Relaxed structures: SrRuTeO6

The Te and Ru atoms of SrRuTeO6 were arranged in different patterns on the sites that they share. All patterns used one cell of 18 atoms with 4 of these sites, and the atoms and the lattice relaxed.

SrRuTeO6 (P-31c), spin-polarized, relaxed in PBEsol (VASP):
{"group": "P-31c", "cell": {"a": 5.244, "c": 10.674}, "sites": [["O", "12i", 0.0009, 0.3738, 0.3516], ["Ru", "2c", "1/3", "2/3", 0.25], ["Sr", "2b", 0, 0, 0], ["Te", "2d", "1/3", "2/3", 0.75]]}

SrRuTeO6 (P-31c), spin-polarized, relaxed in N12 (VASP):
{"group": "P-31c", "cell": {"a": 5.225, "c": 10.673}, "sites": [["O", "12i", 0.0027, 0.3757, 0.8507], ["Ru", "2c", "1/3", "2/3", 0.25], ["Sr", "2b", 0, 0, 0], ["Te", "2d", "1/3", "2/3", 0.75]]}

SrRuTeO6 (P-31m), unstable to distortion according to a learned potential, relaxed in PBEsol (VASP):
{"group": "P-31m", "cell": {"a": 5.383, "c": 10.313}, "sites": [["O", "6k", 0, 0.3734, 0.1076], ["O", "6k", 0, 0.3878, 0.5978], ["Ru", "2d", "1/3", "2/3", 0.5], ["Sr", "2e", 0, 0, 0.2726], ["Te", "2c", "1/3", "2/3", 0]]}

SrRuTeO6 (P-31m), unstable to distortion according to a learned potential, relaxed in N12 (VASP):
{"group": "P-31m", "cell": {"a": 5.367, "c": 10.343}, "sites": [["O", "6k", 0, 0.3748, 0.1051], ["O", "6k", 0, 0.3864, 0.5972], ["Ru", "2d", "1/3", "2/3", 0.5], ["Sr", "2e", 0, 0, 0.273], ["Te", "2c", "1/3", "2/3", 0]]}
